Tetragonal BaNi2Si2N from first principles

This crystal was built from CaCo2Si2N (I4/mmm; itself a constructed crystal) by replacing Co by Cu, then replacing Ca by Ba, then replacing Cu by Ni.

We optimised the atoms and lattice with plane-wave r2SCAN in our DFT code, keeping the symmetry. For comparison we relaxed it with the hybrid HSE06 (our DFT code), PBEsol (our DFT code) and the machine-learned potential MACE-MPA-0.

Computing times, on virtual CPUs of a shared AMD EPYC server
Method | k-points | One run
r2SCAN (our DFT code) | 9×9×9 | 36 s on 1 CPU
r2SCAN (VASP) | 9×9×9 | not given
PBEsol (our DFT code) | 9×9×9 | 26 s on 1 CPU
r2SCAN+rVV10 (VASP) | 9×9×9 | not given
r2SCAN+SOC (VASP) | 9×9×9 | not given
HSE06 (our DFT code) | 7×7×7 | 30 s on 4 CPUs
MACE-MPA-0 | n/a | under 1 s on 1 CPU
PBEsol+DMFT (w2dynamics) | 10×10×10 | not given
One run is the wall time to compute the 6-atom cell from scratch, at fixed geometry with those k-points, plus any analysis of its bands, orbitals and charges, which differs between methods. DMFT's k-points and times are for primitive cells, which can have fewer atoms, and one run covers its bands and all the iterations of its loop.

The properties listed below are for a state with no moment on Ni. HSE06 tends to make a metal's bands too wide and its moments too large, so a GGA is often nearer to measurement. The density of states is a broadened average over interpolated bands, and can be 20% or more from the value at the Fermi level itself.

Property | r2SCAN | HSE06 | PBEsol | MACE-MPA-0
Formation energy (eV/atom) | −0.741 | −0.676 | −0.769 | −0.717
Volume per atom (Å³) | 15.49 | 15.38 | 15.20 | 16.03
Bulk modulus (GPa) | n/a | 123 | 129 | 96
Density of states at E_F (states/eV per atom) | 0.42 | 0.28 | 0.43 | n/a
Shear modulus (GPa) | n/a | 54 | 55 | 53
Debye temperature from elasticity (K) | n/a | 407 | 411 | 403
Highest phonon at Γ (cm⁻¹) | 899 | 915 | 908 | 670

It has no band gap in r2SCAN. It has none in HSE06 either. Dynamical mean-field theory (PBEsol+DMFT in w2dynamics; U = 8.9 eV and J = 0.93 eV on Ni d; a static U of 6 eV on N p) describes the paramagnet at 600 K. Such results depend on U and J, and some true Mott insulators stay metals. The paramagnet is a Fermi liquid. It has a mass enhancement of 1.2 and no large unscreened d moment.

At 0 K, r2SCAN finds no imaginary vibration at the zone centre.

data_BaNi2Si2N
_symmetry_space_group_name_H-M 'I4/mmm'
_symmetry_Int_Tables_number 139
_cell_length_a 3.996
_cell_length_b 3.996
_cell_length_c 11.644
_cell_angle_alpha 90
_cell_angle_beta 90
_cell_angle_gamma 90
loop_
_atom_site_label
_atom_site_fract_x
_atom_site_fract_y
_atom_site_fract_z
N1 0 0 0.5
Si1 0 0 0.3509
Ba1 0 0 0
Ni1 0 0.5 0.25